Relaxed structures from a DFT study of Cu on Ga's site next to a vacancy of As in GaAs (F-43m)

They can include metastable forms and reference structures, such as a clean host or a free molecule. Learned potentials proposed many of the starting structures, and made any amorphous part.

A periodic cell (As127CuGa127, charge +1), relaxed in HSE06:
255
Lattice="-11.3671 11.3671 11.3671 11.3671 -11.3671 11.3671 11.3671 11.3671 -11.3671" pbc="T T T"
Cu 11.128 11.129 -11.129
Ga 11.416 8.555 -8.555
Ga 8.555 11.416 -8.555
As 7.108 7.108 -7.108
As 12.784 7.104 -7.104
As 9.951 9.951 -7.131
As 7.103 12.784 -7.103
Ga 5.689 5.689 -5.689
Ga 11.371 5.685 -5.685
Ga 17.043 5.686 -5.686
Ga 8.538 8.538 -5.703
Ga 14.205 8.516 -5.682
Ga 5.685 11.371 -5.685
Ga 11.355 11.355 -5.689
Ga 8.516 14.205 -5.682
Ga 5.686 17.043 -5.686
As 7.105 4.265 -4.265
As 12.787 4.262 -4.262
As 18.461 4.261 -4.261
As 4.265 7.105 -4.265
As 9.945 7.108 -4.271
As 15.628 7.102 -4.259
As 7.108 9.945 -4.271
As 12.785 9.943 -4.265
As 4.262 12.787 -4.262
As 9.943 12.785 -4.265
As 7.102 15.628 -4.258
As 4.261 18.461 -4.261
Ga 5.731 2.827 -2.827
Ga 11.376 2.84 -2.84
Ga 17.047 2.832 -2.832
Ga 2.827 5.732 -2.827
Ga 8.536 5.687 -2.845
Ga 14.208 5.679 -2.841
Ga 5.687 8.536 -2.845
Ga 11.367 8.523 -2.846
Ga 2.84 11.376 -2.84
Ga 8.523 11.367 -2.846
Ga 5.679 14.208 -2.841
Ga 2.832 17.047 -2.832
As 7.142 1.42 -1.42
As 12.792 1.419 -1.419
As 18.467 1.416 -1.416
As 4.281 4.281 -1.447
As 9.954 4.268 -1.424
As 15.627 4.26 -1.42
As 1.419 7.142 -1.42
As 7.114 7.114 -1.429
As 12.788 7.105 -1.424
As 9.946 9.946 -1.425
As 4.267 9.954 -1.423
As 1.419 12.792 -1.419
As 7.105 12.788 -1.424
As 4.26 15.627 -1.42
As 1.416 18.466 -1.416
Ga 5.723 0.014 -0.014
Ga 11.374 0 0
Ga 17.056 -0.012 0.012
Ga 14.214 2.836 0.004
Ga 8.549 2.854 0.009
Ga 0.014 5.723 -0.014
Ga 5.716 5.716 0.019
Ga 11.375 5.687 0.001
Ga 17.036 5.684 0.004
Ga 2.854 8.549 0.009
Ga 8.533 8.533 0.004
Ga 14.206 8.526 -0.006
Ga 0 11.374 0
Ga 5.687 11.375 0.001
Ga 2.836 14.214 0.004
Ga 8.526 14.206 -0.006
Ga 5.685 17.036 0.004
Ga -0.012 17.056 0.012
Ga 19.86 2.796 0.069
Ga 2.795 19.86 0.069
Ga 3.137 3.138 0.341
As 1.424 -1.381 1.381
As 7.101 -1.425 1.425
As 12.792 -1.421 1.421
As 18.499 -1.416 1.416
As -1.381 1.424 1.381
As 9.952 1.418 1.422
As 15.633 1.418 1.424
As 7.113 4.263 1.426
As 12.789 4.259 1.418
As 18.45 4.277 1.426
As -1.425 7.101 1.425
As 4.263 7.113 1.426
As 9.948 7.106 1.421
As 15.621 7.11 1.42
As 7.105 9.948 1.421
As 12.785 9.945 1.415
As 1.418 9.952 1.422
As -1.421 12.792 1.421
As 4.259 12.789 1.418
As 9.945 12.785 1.415
As 1.418 15.633 1.424
As 7.11 15.621 1.42
As -1.416 18.499 1.416
As 4.277 18.45 1.426
As 4.288 1.365 1.475
As 1.365 4.288 1.475
Ga 5.673 -2.848 2.848
Ga 11.363 -2.834 2.834
Ga 17.07 -2.829 2.829
Ga 8.527 0.001 2.839
Ga 14.213 0 2.844
Ga 11.373 2.839 2.841
Ga -2.848 5.673 2.848
Ga 8.533 5.69 2.849
Ga 14.213 5.676 2.836
Ga 0.001 8.527 2.839
Ga 5.69 8.534 2.849
Ga 11.368 8.528 2.84
Ga -2.834 11.363 2.834
Ga 2.839 11.373 2.841
Ga 8.528 11.368 2.84
Ga 0 14.213 2.844
Ga 5.676 14.213 2.836
Ga -2.829 17.07 2.829
Ga 2.795 -0.069 2.874
Ga -0.069 2.795 2.874
Ga 17.049 2.838 2.851
Ga 5.714 2.852 2.877
Ga 2.852 5.714 2.877
Ga 2.838 17.049 2.851
As 7.104 -4.263 4.263
As 12.796 -4.253 4.253
As 4.277 -1.426 4.284
As 9.946 -1.419 4.261
As 15.638 -1.422 4.259
As 1.416 1.416 4.268
As 7.116 1.411 4.278
As 12.791 1.421 4.262
As -1.426 4.277 4.284
As 4.261 4.261 4.273
As 9.947 4.254 4.257
As 15.626 4.261 4.265
As -4.263 7.104 4.263
As 1.411 7.116 4.278
As 7.104 7.104 4.263
As 12.778 7.089 4.251
As -1.419 9.947 4.262
As 4.254 9.948 4.257
As 9.942 9.942 4.266
As -4.253 12.796 4.253
As 1.421 12.791 4.262
As 7.089 12.778 4.251
As -1.422 15.638 4.259
As 4.261 15.626 4.265
Ga 11.348 -5.651 5.65
Ga 8.518 -2.834 5.677
Ga 14.212 -2.831 5.68
Ga 5.684 -0.004 5.698
Ga 11.366 0.008 5.68
Ga 2.832 2.832 5.687
Ga 8.531 2.846 5.691
Ga 14.208 2.841 5.688
Ga -0.004 5.685 5.698
Ga 5.686 5.686 5.691
Ga 11.363 5.669 5.683
Ga -2.834 8.518 5.677
Ga 2.846 8.531 5.691
Ga 8.519 8.519 5.694
Ga 14.219 8.49 5.653
Ga -5.651 11.348 5.651
Ga 0.008 11.366 5.68
Ga 5.669 11.363 5.683
Ga -2.831 14.212 5.68
Ga 2.841 14.208 5.688
Ga 8.49 14.219 5.653
As 12.814 -7.086 7.085
As 9.941 -4.255 7.104
As 7.11 -1.42 7.112
As 12.79 -1.413 7.099
As 4.26 1.42 7.107
As 9.949 1.422 7.108
As 1.42 4.261 7.107
As 7.102 4.259 7.106
As 12.787 4.26 7.107
As -1.42 7.11 7.113
As 4.259 7.102 7.106
As 9.941 7.083 7.09
As -4.254 9.941 7.104
As 1.422 9.949 7.108
As 7.083 9.941 7.09
As 12.732 9.892 7.079
As 9.892 12.732 7.079
As -7.086 12.813 7.086
As -1.413 12.791 7.099
As 4.26 12.787 7.106
Ga 11.026 -8.23 8.229
Ga -8.229 11.025 8.229
Ga 8.49 -5.653 8.515
Ga 5.676 -2.836 8.521
Ga 11.358 -2.818 8.513
Ga 2.836 -0.004 8.52
Ga 8.525 0.006 8.528
Ga -0.004 2.836 8.52
Ga 5.679 2.841 8.526
Ga 11.363 2.847 8.531
Ga -2.836 5.676 8.521
Ga 2.841 5.68 8.526
Ga 8.516 5.682 8.529
Ga -5.653 8.49 8.515
Ga 0.006 8.526 8.528
Ga 5.682 8.516 8.529
Ga -2.818 11.358 8.513
Ga 2.847 11.364 8.531
Ga 11.299 8.493 8.572
Ga 8.493 11.299 8.572
As 4.259 -1.418 9.945
As 9.945 -1.415 9.949
As 1.419 1.419 9.942
As 7.105 1.424 9.946
As -1.418 4.259 9.945
As 4.262 4.262 9.947
As 9.943 4.265 9.949
As 1.424 7.105 9.946
As 7.104 7.104 9.95
As -1.415 9.945 9.949
As 4.266 9.944 9.949
As 9.986 9.986 9.943
As 9.892 -7.08 10.001
As 7.089 -4.251 9.956
As -4.251 7.089 9.956
As -7.079 9.892 10.002
Ga 8.555 8.555 11.318
Ga 8.528 -2.84 11.366
Ga 0 0 11.36
Ga 5.687 -0.001 11.359
Ga 2.84 2.84 11.358
Ga 8.523 2.846 11.367
Ga -0.001 5.687 11.359
Ga 5.685 5.685 11.363
Ga -2.84 8.528 11.366
Ga 2.846 8.524 11.367
As 7.105 -1.421 12.786
As 4.268 1.424 12.78
As 1.424 4.268 12.78
As 7.108 4.271 12.789
As -1.421 7.106 12.786
As 4.271 7.108 12.789
Ga 5.69 -2.849 14.201
Ga 2.854 -0.009 14.185
Ga 5.687 2.845 14.198
Ga -0.009 2.854 14.184
Ga -2.849 5.69 14.2
Ga 2.845 5.687 14.198
As 4.263 -1.426 15.621
As 1.42 1.42 15.592
As -1.426 4.263 15.621
As 4.265 4.265 15.629
Ga 0.014 0.014 17.01
Ga 2.827 2.827 17.002

A periodic cell (As127CuGa127, charge -1), relaxed in r2SCAN:
255
Lattice="-11.3357 11.3357 11.3357 11.3357 -11.3357 11.3357 11.3357 11.3357 -11.3357" pbc="T T T"
Ga 11.381 8.541 -8.534
Ga 8.539 11.383 -8.534
As 12.751 7.089 -7.086
As 9.923 9.925 -7.102
As 7.087 12.753 -7.086
Ga 8.512 8.514 -5.685
Ga 14.177 8.49 -5.665
Ga 11.326 11.328 -5.67
Ga 8.488 14.179 -5.665
As 9.916 7.085 -4.257
As 7.083 9.918 -4.257
As 12.753 9.913 -4.251
As 9.911 12.755 -4.251
Ga 8.501 5.663 -2.844
Ga 14.177 5.658 -2.831
Ga 5.661 8.503 -2.844
Ga 11.336 8.496 -2.837
Ga 8.494 11.338 -2.837
Ga 5.656 14.179 -2.831
As 4.261 4.263 -1.451
As 7.076 1.417 -1.42
As 12.756 1.416 -1.414
As 9.917 4.246 -1.423
As 15.597 4.245 -1.416
As 7.083 7.085 -1.426
As 12.755 7.08 -1.42
As 4.244 9.919 -1.423
As 9.915 9.917 -1.423
As 1.414 12.758 -1.414
As 7.078 12.757 -1.42
As 4.243 15.599 -1.416
Ga 17.03 0.006 -0.002
Ga 8.5 2.828 -0.007
Ga 14.178 2.835 0.005
Ga 5.678 5.68 0.011
Ga 11.337 5.662 -0.006
Ga 2.826 8.502 -0.007
Ga 8.5 8.502 -0.002
Ga 5.66 11.339 -0.006
Ga 11.333 11.335 -0.004
Ga 2.833 14.18 0.005
Ga 0.004 17.032 -0.002
Ga 3.034 3.036 0.223
As 1.397 -1.362 1.372
As 12.754 -1.421 1.421
As 18.448 -1.408 1.411
As -1.364 1.399 1.372
As 9.915 1.413 1.415
As 15.596 1.418 1.417
As 7.085 4.246 1.417
As 12.755 4.256 1.421
As 4.244 7.087 1.417
As 9.918 7.079 1.408
As 1.411 9.917 1.414
As 7.077 9.92 1.408
As -1.423 12.756 1.421
As 4.254 12.757 1.421
As 1.416 15.598 1.417
As -1.41 18.449 1.411
As 4.254 1.372 1.456
As 1.37 4.256 1.455
Ga 17.023 -2.817 2.817
Ga 8.489 -0.007 2.822
Ga 14.176 0.003 2.831
Ga 11.336 2.832 2.829
Ga 17.016 2.841 2.832
Ga 8.503 5.668 2.833
Ga 14.168 5.683 2.844
Ga -0.009 8.491 2.822
Ga 5.666 8.505 2.833
Ga 11.335 8.498 2.824
Ga 2.829 11.338 2.829
Ga 8.496 11.337 2.824
Ga 0.001 14.178 2.831
Ga 5.681 14.17 2.844
Ga -2.819 17.025 2.817
Ga 2.839 17.018 2.832
Ga 2.785 -0.059 2.852
Ga -0.061 2.787 2.852
Ga 5.675 2.842 2.853
Ga 2.84 5.677 2.853
As 18.427 -4.243 4.242
As 9.912 -1.423 4.248
As 15.591 -1.418 4.246
As 12.754 1.418 4.248
As 9.92 4.247 4.244
As 7.079 7.081 4.245
As -1.425 9.914 4.248
As 4.245 9.922 4.244
As 9.903 9.905 4.223
As 1.416 12.756 4.248
As -1.42 15.593 4.246
As 4.263 -1.422 4.266
As 1.411 1.413 4.26
As 7.086 1.407 4.259
As 4.246 4.248 4.265
As -1.424 4.265 4.266
As 15.588 4.26 4.251
As 1.405 7.088 4.259
As 12.752 7.107 4.265
As 7.105 12.754 4.265
As 4.258 15.59 4.251
Ga 11.307 11.309 5.65
Ga 8.51 -2.852 5.675
Ga 14.17 -2.835 5.658
Ga 5.672 -0.014 5.682
Ga 11.332 0 5.661
Ga 17.003 0.007 5.663
Ga 2.82 2.822 5.675
Ga 8.503 2.837 5.669
Ga 14.169 2.842 5.667
Ga -0.016 5.674 5.682
Ga 5.668 5.67 5.673
Ga 11.332 5.671 5.662
Ga -2.854 8.512 5.675
Ga 2.835 8.505 5.669
Ga 8.496 8.498 5.663
Ga -0.002 11.334 5.661
Ga 5.669 11.334 5.662
Ga -2.837 14.172 5.658
Ga 2.84 14.171 5.667
Ga 0.005 17.005 5.664
As 4.263 -4.264 7.09
As 9.933 -4.276 7.092
As 15.585 -4.257 7.077
As 7.1 -1.429 7.093
As 12.75 -1.418 7.078
As 4.252 1.412 7.089
As 9.921 1.417 7.085
As 15.582 1.42 7.084
As 7.085 4.25 7.086
As -4.266 4.265 7.09
As 1.41 4.254 7.089
As 12.754 4.26 7.084
As -1.431 7.102 7.094
As 4.248 7.087 7.086
As 9.917 7.08 7.069
As -4.278 9.935 7.093
As 1.415 9.923 7.085
As 7.078 9.919 7.069
As -1.421 12.752 7.078
As 4.258 12.756 7.084
As -4.259 15.587 7.077
As 1.418 15.584 7.084
Ga 8.606 -5.778 8.52
Ga 14.139 -5.671 8.47
Ga 5.705 -2.874 8.507
Ga 11.338 -2.839 8.498
Ga 2.839 -0.014 8.501
Ga 8.508 -0.002 8.505
Ga 14.161 0.004 8.498
Ga -0.016 2.841 8.501
Ga 5.668 2.833 8.502
Ga 11.336 2.844 8.501
Ga -2.876 5.707 8.507
Ga 2.831 5.67 8.502
Ga 8.502 5.678 8.498
Ga 14.148 5.693 8.518
Ga -0.005 8.51 8.505
Ga 5.676 8.504 8.498
Ga 11.29 8.527 8.507
Ga -5.78 8.608 8.52
Ga -2.841 11.34 8.498
Ga 2.842 11.338 8.501
Ga 8.525 11.292 8.507
Ga -5.673 14.141 8.47
Ga 0.002 14.163 8.498
Ga 5.691 14.15 8.518
As 10.081 -7.273 9.874
As 7.142 -4.312 9.91
As 12.751 -4.258 9.916
As 4.271 -1.438 9.912
As 9.921 -1.423 9.921
As 1.414 1.416 9.913
As 7.089 1.417 9.918
As -1.44 4.273 9.912
As 4.251 4.253 9.917
As 9.925 4.263 9.917
As -4.314 7.144 9.91
As 1.415 7.091 9.918
As 7.09 7.092 9.919
As 12.745 7.12 9.921
As -1.425 9.924 9.921
As 4.261 9.927 9.917
As 9.964 9.966 9.923
As -7.275 10.083 9.874
As 7.118 12.747 9.921
Ga 5.678 -5.67 11.339
Ga 11.319 -5.708 11.289
Ga 8.506 -2.852 11.333
Ga 2.836 -2.834 11.333
Ga 5.671 -0.005 11.331
Ga 11.33 0.003 11.336
Ga -2.836 2.838 11.333
Ga 2.832 2.834 11.329
Ga 8.509 2.843 11.328
Ga -5.672 5.68 11.339
Ga -0.007 5.673 11.331
Ga 5.673 5.675 11.326
Ga -2.854 8.507 11.333
Ga 2.841 8.511 11.328
Ga 8.541 8.543 11.286
Ga -5.71 11.321 11.289
Ga 0.001 11.332 11.336
Ga 8.554 -8.52 11.359
Ga -8.522 8.556 11.359
Cu 11.139 11.141 11.518
As 7.096 -7.085 12.738
As 9.924 -4.278 12.739
As 4.252 -4.247 12.75
As 1.417 -1.415 12.746
As 7.087 -1.424 12.749
As -1.417 1.419 12.746
As 4.252 1.416 12.744
As -4.25 4.254 12.75
As 1.414 4.254 12.744
As 7.095 4.26 12.744
As -7.087 7.098 12.738
As -1.426 7.089 12.749
As 4.258 7.097 12.743
As -4.28 9.926 12.739
Ga 8.492 -5.672 14.171
Ga 5.66 -2.827 14.173
Ga 2.825 0.011 14.168
Ga 8.49 0.001 14.174
Ga 0.009 2.827 14.168
Ga 5.678 2.839 14.151
Ga -2.829 5.662 14.173
Ga 2.837 5.68 14.151
Ga -5.674 8.494 14.171
Ga 0 8.492 14.174
As 7.078 -4.244 15.588
As 4.239 -1.407 15.587
As 1.415 1.417 15.592
As 7.064 1.418 15.596
As -1.409 4.241 15.587
As 4.263 4.265 15.553
As -4.246 7.08 15.588
As 1.416 7.066 15.595
Ga 5.653 -5.647 17.014
Ga 2.817 -2.786 17.037
Ga 5.626 0.012 17.027
Ga -2.789 2.819 17.037
Ga 2.861 2.863 16.977
Ga 0.01 5.628 17.026
Ga -5.649 5.655 17.014
Ga 5.672 5.674 16.984
As 4.229 -4.226 18.431
As 4.181 1.421 18.443
As -4.228 4.231 18.431
As 1.419 4.183 18.443
As 1.386 -1.37 18.451
As -1.372 1.388 18.451
Ga 2.442 0.361 19.925
Ga 0.358 2.445 19.925

A periodic cell (As127CuGa127, charge -1), relaxed in HSE06:
255
Lattice="-11.3671 11.3671 11.3671 11.3671 -11.3671 11.3671 11.3671 11.3671 -11.3671" pbc="T T T"
As 9.942 12.785 -9.936
Ga 11.356 8.534 -8.512
Ga 8.523 11.362 -8.504
As 7.102 7.105 -7.096
As 12.799 7.116 -7.108
As 9.932 9.939 -7.074
As 7.095 12.727 -7.039
Ga 8.529 14.198 -5.68
Ga 5.687 17.042 -5.671
Ga 8.476 8.541 -5.64
Ga 5.703 11.258 -5.567
As 12.803 4.268 -4.258
As 9.992 7.153 -4.27
As 9.932 12.777 -4.262
As 7.106 15.619 -4.255
As 4.28 7.099 -4.197
As 4.273 12.763 -4.241
As 7.058 9.777 -4.066
Ga 8.775 5.461 -3.065
Ga 5.652 2.845 -2.81
Ga 17.052 2.841 -2.839
Ga 14.219 5.696 -2.829
Ga 11.392 8.589 -2.792
Ga 2.873 11.323 -2.825
Ga 8.551 11.314 -2.822
Ga 5.699 14.185 -2.82
Ga 2.842 17.044 -2.841
Ga 5.749 8.165 -2.448
As 1.428 1.44 -1.42
As 7.102 1.429 -1.42
As 12.799 1.418 -1.409
As 4.28 4.329 -1.427
As 9.992 4.255 -1.372
As 15.636 4.261 -1.414
As 1.425 7.106 -1.419
As 12.801 7.11 -1.415
As 4.288 9.905 -1.385
As 9.912 9.9 -1.408
As 1.433 12.769 -1.42
As 7.107 12.754 -1.413
As 4.262 15.622 -1.422
Ga 5.75 6.078 -0.361
Ga 0.004 0.011 0.001
Ga 5.679 0.007 -0.002
Ga 11.356 0.013 0.009
Ga 14.226 2.836 0.016
Ga 19.888 2.838 0.008
Ga 2.862 2.881 -0.01
Ga 8.476 2.885 0.015
Ga 17.052 5.678 0.016
Ga 2.819 8.555 0.03
Ga 5.688 11.347 0.05
Ga 11.339 11.332 -0.048
Ga 2.835 14.209 0.003
Ga 8.524 14.181 -0.004
Ga 5.683 17.042 -0.002
Ga 2.835 19.894 0.003
Ga 11.392 5.733 0.064
Cu 8.704 8.714 0.189
As 7.058 4.46 1.252
As 1.418 -1.413 1.428
As 7.107 -1.412 1.417
As 12.785 -1.414 1.429
As 18.474 -1.425 1.429
As 4.271 1.449 1.406
As 15.64 1.405 1.435
As 9.932 1.452 1.414
As 12.807 4.249 1.428
As 18.465 4.241 1.444
As 1.42 4.274 1.413
As 4.288 7.14 1.38
As 9.912 7.117 1.375
As 7.102 9.907 1.382
As 12.771 9.942 1.417
As 1.39 9.963 1.438
As 4.245 12.797 1.423
As 9.941 12.76 1.413
As 1.414 15.636 1.419
As 7.103 15.619 1.414
As -1.423 18.477 1.424
Ga 5.703 2.958 2.733
Ga 17.046 -2.844 2.849
Ga 2.85 0.021 2.833
Ga 8.523 0.022 2.837
Ga 0.003 2.849 2.837
Ga -2.844 5.681 2.844
Ga 2.873 5.701 2.797
Ga 8.551 5.703 2.789
Ga -0.011 8.526 2.848
Ga 11.339 8.477 2.807
Ga 5.688 8.575 2.821
Ga 8.474 11.329 2.804
Ga -2.844 11.367 2.842
Ga 2.837 11.373 2.848
Ga 0 14.21 2.84
Ga 5.68 14.201 2.842
Ga 2.845 17.05 2.839
Ga 11.371 -2.841 2.852
Ga 14.217 -0.009 2.863
Ga 11.368 2.848 2.851
Ga 17.058 2.803 2.885
Ga 14.214 5.676 2.856
As 4.273 -1.406 4.246
As 7.095 1.487 4.202
As 4.273 4.285 4.238
As 1.433 7.105 4.243
As 7.107 7.112 4.228
As 9.941 9.938 4.234
As 12.796 -4.262 4.282
As 9.942 -1.411 4.259
As 15.638 -1.436 4.291
As 1.422 1.427 4.258
As 12.789 1.416 4.269
As 15.636 4.249 4.278
As -1.424 4.261 4.261
As 9.932 4.264 4.252
As -4.265 7.101 4.269
As 12.791 7.105 4.263
As -1.43 9.947 4.271
As 4.245 9.948 4.272
As 1.415 12.794 4.269
As 7.105 12.784 4.259
As -1.42 15.637 4.262
As 4.265 15.633 4.262
Ga 5.69 0.043 5.644
Ga 5.685 -5.68 5.683
Ga 17.019 -5.652 5.687
Ga 14.229 -2.852 5.723
Ga 2.859 -2.826 5.678
Ga 8.521 -2.834 5.679
Ga 0.001 0.009 5.69
Ga 11.37 -0.005 5.691
Ga 8.529 2.845 5.673
Ga 14.22 2.822 5.698
Ga 2.853 2.857 5.663
Ga 0.01 5.684 5.671
Ga 5.699 5.705 5.659
Ga 11.366 5.678 5.67
Ga -2.847 8.523 5.692
Ga 2.835 8.529 5.683
Ga 8.524 8.521 5.656
Ga 14.207 8.52 5.685
Ga 0 11.366 5.685
Ga 5.68 11.367 5.676
Ga 11.35 11.351 5.663
Ga -2.83 14.195 5.67
Ga 2.848 14.209 5.683
Ga 8.516 14.204 5.678
Ga 0.024 17.045 5.673
As 7.103 -7.104 7.105
As 4.269 -4.256 7.102
As 9.937 -4.26 7.102
As 1.44 -1.414 7.091
As 7.098 -1.397 7.083
As 12.787 -1.429 7.116
As 4.269 1.436 7.091
As 9.943 1.42 7.103
As 1.421 4.261 7.096
As 7.106 4.271 7.093
As 12.789 4.255 7.102
As -7.104 7.103 7.11
As -1.417 7.101 7.102
As 4.262 7.103 7.097
As 9.946 7.105 7.094
As -4.268 9.948 7.111
As 1.414 9.945 7.111
As 7.103 9.939 7.094
As -1.42 12.787 7.111
As 4.265 12.788 7.108
As 9.937 12.777 7.096
As -4.296 15.616 7.091
Ga 8.519 -5.682 8.527
Ga 14.178 -5.712 8.497
Ga 11.364 -2.851 8.533
Ga 5.685 -2.826 8.52
Ga 2.847 0.014 8.517
Ga 8.523 0.002 8.522
Ga -0.001 2.829 8.52
Ga 11.377 2.829 8.526
Ga 5.687 2.855 8.517
Ga -2.836 5.674 8.526
Ga 2.842 5.684 8.518
Ga 8.531 5.684 8.516
Ga -5.686 8.522 8.534
Ga -0.005 8.525 8.53
Ga 5.683 8.524 8.516
Ga 11.364 8.524 8.518
Ga -2.847 11.369 8.532
Ga 2.845 11.364 8.524
Ga 8.518 11.359 8.518
Ga 0.024 14.198 8.52
As 9.937 -7.106 9.949
As 7.099 -4.26 9.949
As 4.264 -1.412 9.945
As 9.939 -1.42 9.945
As 1.424 1.421 9.947
As 7.102 1.428 9.943
As -1.421 4.252 9.947
As 4.263 4.268 9.945
As 9.95 4.26 9.943
As -4.259 7.101 9.948
As 1.419 7.102 9.947
As 7.108 7.107 9.943
As 12.786 7.105 9.944
As -7.111 9.95 9.948
As 4.264 9.942 9.948
As 9.95 9.951 9.945
As 7.105 12.783 9.948
As -1.423 9.95 9.952
Ga 11.364 -5.675 11.358
Ga 2.842 -2.832 11.377
Ga 8.521 -2.839 11.37
Ga 5.681 0.008 11.366
Ga 11.356 0.006 11.367
Ga 2.84 2.844 11.362
Ga 8.52 2.85 11.365
Ga -0.003 5.677 11.366
Ga 5.681 5.692 11.364
Ga 11.362 5.688 11.366
Ga -2.841 8.525 11.372
Ga 2.835 8.528 11.369
Ga 8.526 8.53 11.366
Ga 5.688 11.36 11.372
As 4.264 -4.264 12.796
As 9.939 -4.263 12.789
As 7.099 -1.418 12.791
As 4.257 1.423 12.791
As 9.937 1.429 12.789
As 1.416 4.258 12.791
As 7.099 4.27 12.789
As -7.103 7.106 12.784
As -1.417 7.103 12.793
As 4.256 7.106 12.791
Ga 5.681 -2.842 14.217
Ga 2.826 -0.011 14.198
Ga -0.017 2.821 14.193
Ga 5.675 2.848 14.209
Ga -2.849 5.676 14.201
Ga 2.832 5.683 14.212
Ga 8.52 5.691 14.21
Ga -5.679 8.53 14.201
As 4.257 -1.418 15.631
As 1.413 1.414 15.623
As 7.095 1.421 15.63
As -1.43 4.255 15.619
As 4.255 4.264 15.638
As -4.262 7.106 15.624
Ga 2.822 2.837 17.046
Ga -0.02 5.68 17.039
Ga 5.675 0 17.057
As 1.416 -1.418 18.467
As 4.255 1.429 18.473
As 1.384 4.248 18.457
Ga 2.832 0.003 19.891
Ga -0.02 2.831 19.889
